Relaxed crystal structures

LiUNbO6 (P21/c), relaxed in r2SCAN:
{"group": "P2_1/c", "cell": {"a": 10.244, "b": 6.439, "c": 7.551, "beta": 100.81}, "sites": [["Li", "4e", 0.0014, 0.0001, 0.3184], ["U", "4e", 0.307, 0.1987, 0.5786], ["Nb", "4e", 0.2748, 0.7493, 0.8192], ["O", "4e", 0.0975, 0.7483, 0.275], ["O", "4e", 0.1251, 0.161, 0.5332], ["O", "4e", 0.296, 0.0527, 0.2855], ["O", "4e", 0.3035, 0.0477, 0.868], ["O", "4e", 0.3107, 0.6745, 0.0788], ["O", "4e", 0.4875, 0.2176, 0.6249]]}

CsUNbO6 (P21/c), relaxed in r2SCAN:
{"group": "P2_1/c", "cell": {"a": 7.58, "b": 8.725, "c": 10.706, "beta": 104.65}, "sites": [["Cs", "4e", 0.462, 0.7267, 0.1417], ["U", "4e", -0.0126, 0.0176, 0.1784], ["Nb", "4e", 0.1136, 0.3497, 0.0557], ["O", "4e", 0.3485, 0.3674, 0.0715], ["O", "4e", 0.2278, -0.0225, 0.2325], ["O", "4e", 0.7471, 0.0604, 0.1263], ["O", "4e", 0.0354, 0.1473, 0.9949], ["O", "4e", 0.0341, 0.5585, 0.1105], ["O", "4e", 0.0751, 0.2873, 0.2206]]}

CsUTaO6 (Pnma), relaxed in r2SCAN:
{"group": "Pnma", "cell": {"a": 7.406, "b": 7.884, "c": 10.797}, "sites": [["Cs", "4c", -0.0004, 0.25, 0.6204], ["U", "4a", 0, 0, 0], ["Ta", "4c", 0.2174, 0.25, 0.2725], ["O", "4c", 0.0127, 0.25, 0.9275], ["O", "4c", 0.9615, 0.25, 0.302], ["O", "8d", 0.1632, 0.066, 0.1336], ["O", "8d", 0.771, 0.071, 0.115]]}

FrUTaO6 (Pnma), relaxed in r2SCAN:
{"group": "Pnma", "cell": {"a": 7.436, "b": 7.89, "c": 10.832}, "sites": [["Fr", "4c", 0.0021, 0.25, 0.6197], ["U", "4a", 0, 0, 0], ["Ta", "4c", 0.2246, 0.25, 0.2687], ["O", "4c", 0.0067, 0.25, 0.9279], ["O", "4c", 0.9699, 0.25, 0.302], ["O", "8d", 0.1688, 0.0684, 0.1297], ["O", "8d", 0.7784, 0.0703, 0.1195]]}

FrUTaO6 (P4122), relaxed in r2SCAN:
{"group": "P4_122", "cell": {"a": 7.659, "c": 10.8}, "sites": [["Fr", "4c", 0.2559, 0.2559, 0.375], ["U", "4a", 0, 0.2633, 0], ["Ta", "4b", 0.5, 0.2634, 0], ["O", "4c", 0.9371, 0.9371, 0.375], ["O", "4c", 0.5648, 0.5648, 0.375], ["O", "8d", 0.9289, 0.5511, 0.3718], ["O", "8d", 0.7337, 0.7446, 0.188]]}

FrUTaO6 (P41), no spin, relaxed in r2SCAN:
{"group": "P4_1", "cell": {"a": 7.663, "c": 10.834}, "sites": [["Fr", "4a", 0.253, 0.2595, 0.375], ["U", "4a", 0.0082, 0.2631, 0.0047], ["Ta", "4a", 0.5032, 0.2633, 0.9939], ["O", "4a", 0.9267, 0.9489, 0.3761], ["O", "4a", 0.5606, 0.5686, 0.3739], ["O", "4a", 0.925, 0.5598, 0.3801], ["O", "4a", 0.5429, 0.934, 0.3863], ["O", "4a", 0.734, 0.7518, 0.193], ["O", "4a", 0.7361, 0.7347, 0.5658]]}

FrUTaO6 (P41), relaxed in r2SCAN:
{"group": "P4_1", "cell": {"a": 7.663, "c": 10.834}, "sites": [["Fr", "4a", 0.253, 0.2595, 0.375], ["U", "4a", 0.0082, 0.2632, 0.0046], ["Ta", "4a", 0.5033, 0.2633, 0.9938], ["O", "4a", 0.9267, 0.9489, 0.376], ["O", "4a", 0.5606, 0.5686, 0.3739], ["O", "4a", 0.925, 0.5598, 0.38], ["O", "4a", 0.5429, 0.934, 0.3863], ["O", "4a", 0.734, 0.7518, 0.1929], ["O", "4a", 0.736, 0.7347, 0.5657]]}

FrUNbO6 (P41), relaxed in r2SCAN:
{"group": "P4_1", "cell": {"a": 7.669, "c": 10.929}, "sites": [["Fr", "4a", 0.252, 0.2641, 0.375], ["U", "4a", 0.0147, 0.2617, 0.0096], ["Nb", "4a", 0.5053, 0.2618, 0.9895], ["O", "4a", 0.9212, 0.9585, 0.3807], ["O", "4a", 0.5557, 0.5733, 0.3742], ["O", "4a", 0.9246, 0.5658, 0.3884], ["O", "4a", 0.5378, 0.9387, 0.3928], ["O", "4a", 0.7361, 0.757, 0.2002], ["O", "4a", 0.7287, 0.734, 0.5694]]}

FrUTaO6 (P2/c), no spin, relaxed in r2SCAN:
{"group": "P2/c", "cell": {"a": 7.655, "b": 7.664, "c": 13, "beta": 123.74}, "sites": [["Fr", "4g", 0.3666, 0.2536, 0.3743], ["U", "2a", 0, 0, 0], ["U", "2f", 0.5, 0.7409, 0.25], ["Ta", "2c", 0, 0.5, 0], ["Ta", "2e", 0, 0.7315, 0.25], ["O", "4g", 0.0533, 0.0693, 0.8704], ["O", "4g", 0.0548, 0.4361, 0.8736], ["O", "4g", 0.0561, 0.2566, 0.0622], ["O", "4g", 0.3026, 0.2615, 0.8122], ["O", "4g", 0.3036, 0.4453, 0.6195], ["O", "4g", 0.3257, 0.063, 0.6232]]}

FrUTaO6 (P2/c), relaxed in r2SCAN:
{"group": "P2/c", "cell": {"a": 7.655, "b": 7.664, "c": 13, "beta": 123.74}, "sites": [["Fr", "4g", 0.3666, 0.2536, 0.3744], ["U", "2a", 0, 0, 0], ["U", "2f", 0.5, 0.7409, 0.25], ["Ta", "2c", 0, 0.5, 0], ["Ta", "2e", 0, 0.7315, 0.25], ["O", "4g", 0.0533, 0.0693, 0.8704], ["O", "4g", 0.0547, 0.4361, 0.8736], ["O", "4g", 0.0562, 0.2566, 0.0622], ["O", "4g", 0.3026, 0.2615, 0.8122], ["O", "4g", 0.3036, 0.4454, 0.6195], ["O", "4g", 0.3258, 0.0629, 0.6232]]}

FrUTaO6 (Imma), no spin, relaxed in r2SCAN:
{"group": "Imma", "cell": {"a": 7.463, "b": 7.871, "c": 10.785}, "sites": [["Fr", "4e", 0, 0.25, 0.6155], ["U", "4a", 0, 0, 0], ["Ta", "4c", 0.25, 0.25, 0.25], ["O", "4e", 0, 0.25, 0.3041], ["O", "4e", 0, 0.25, 0.9274], ["O", "16j", 0.194, 0.07, 0.1256]]}

FrUTaO6 (P21/m), relaxed in PBEsol:
{"group": "P2_1/m", "cell": {"a": 7.628, "b": 7.606, "c": 10.819, "beta": 92.21}, "sites": [["Fr", "2e", -0.0061, 0.25, 0.6179], ["Fr", "2e", 0.5092, 0.25, 0.8517], ["U", "2a", 0, 0, 0], ["U", "2e", 0.7376, 0.25, 0.2516], ["Ta", "2d", 0.5, 0, 0.5], ["Ta", "2e", 0.2444, 0.25, 0.2665], ["O", "2e", -0.0016, 0.25, 0.9222], ["O", "2e", 0.5075, 0.25, 0.5522], ["O", "2e", 0.9992, 0.25, 0.3168], ["O", "2e", 0.479, 0.25, 0.1924], ["O", "4f", 0.1766, 0.0677, 0.1308], ["O", "4f", 0.7952, 0.0596, 0.1222], ["O", "4f", 0.6791, 0.0543, 0.3762], ["O", "4f", 0.311, 0.0637, 0.3764]]}

FrUTaO6 (P21), no spin, relaxed in r2SCAN:
{"group": "P2_1", "cell": {"a": 7.648, "b": 7.673, "c": 10.823, "beta": 92.36}, "sites": [["Fr", "2a", 0.996, 0.2509, 0.619], ["Fr", "2a", 0.5083, 0.25, 0.8602], ["U", "2a", 0.0001, -0.0036, -0.0006], ["U", "2a", 0.7359, 0.2454, 0.2517], ["Ta", "2a", 0.5003, 0.012, 0.504], ["Ta", "2a", 0.2445, 0.2458, 0.268], ["O", "2a", 0.9988, 0.2467, 0.9232], ["O", "2a", 0.5082, 0.2451, 0.5548], ["O", "2a", 0.9994, 0.2442, 0.3156], ["O", "2a", 0.4763, 0.2455, 0.1915], ["O", "2a", 0.1742, 0.0649, 0.1301], ["O", "2a", 0.1742, 0.4282, 0.1314], ["O", "2a", 0.7933, 0.0577, 0.1216], ["O", "2a", 0.7932, 0.4347, 0.1227], ["O", "2a", 0.6773, 0.0508, 0.3764], ["O", "2a", 0.6785, 0.4388, 0.3778], ["O", "2a", 0.3113, 0.0607, 0.3767], ["O", "2a", 0.311, 0.4299, 0.3774]]}

FrUTaO6 (P21), relaxed in PBEsol:
{"group": "P2_1", "cell": {"a": 7.625, "b": 7.631, "c": 10.804, "beta": 92.21}, "sites": [["Fr", "2a", 0.9927, 0.2526, 0.6181], ["Fr", "2a", 0.5085, 0.2509, 0.8537], ["U", "2a", 0, 0.9966, 0.9995], ["U", "2a", 0.7373, 0.2459, 0.2516], ["Ta", "2a", 0.5001, 0.0089, 0.5032], ["Ta", "2a", 0.2444, 0.2463, 0.2667], ["O", "2a", 0.9989, 0.2468, 0.9227], ["O", "2a", 0.5079, 0.2468, 0.554], ["O", "2a", 0.9989, 0.2446, 0.3167], ["O", "2a", 0.4786, 0.2456, 0.192], ["O", "2a", 0.1762, 0.0645, 0.1306], ["O", "2a", 0.1763, 0.429, 0.1315], ["O", "2a", 0.795, 0.0562, 0.1217], ["O", "2a", 0.7947, 0.4364, 0.1224], ["O", "2a", 0.6784, 0.0509, 0.3759], ["O", "2a", 0.6792, 0.4403, 0.377], ["O", "2a", 0.3111, 0.0603, 0.3766], ["O", "2a", 0.3109, 0.4316, 0.377]]}

FrUTaO6 (P21), relaxed in r2SCAN:
{"group": "P2_1", "cell": {"a": 7.647, "b": 7.673, "c": 10.823, "beta": 92.36}, "sites": [["Fr", "2a", 0.996, 0.2509, 0.619], ["Fr", "2a", 0.5083, 0.25, 0.8602], ["U", "2a", 0.0001, -0.0036, -0.0006], ["U", "2a", 0.7359, 0.2454, 0.2517], ["Ta", "2a", 0.5003, 0.012, 0.504], ["Ta", "2a", 0.2445, 0.2458, 0.268], ["O", "2a", 0.9987, 0.2467, 0.9232], ["O", "2a", 0.5082, 0.2451, 0.5548], ["O", "2a", 0.9994, 0.2441, 0.3156], ["O", "2a", 0.4763, 0.2454, 0.1915], ["O", "2a", 0.1742, 0.0648, 0.1301], ["O", "2a", 0.1742, 0.4282, 0.1314], ["O", "2a", 0.7933, 0.0577, 0.1216], ["O", "2a", 0.7932, 0.4347, 0.1227], ["O", "2a", 0.6773, 0.0508, 0.3764], ["O", "2a", 0.6785, 0.4387, 0.3778], ["O", "2a", 0.3113, 0.0607, 0.3767], ["O", "2a", 0.311, 0.4298, 0.3774]]}
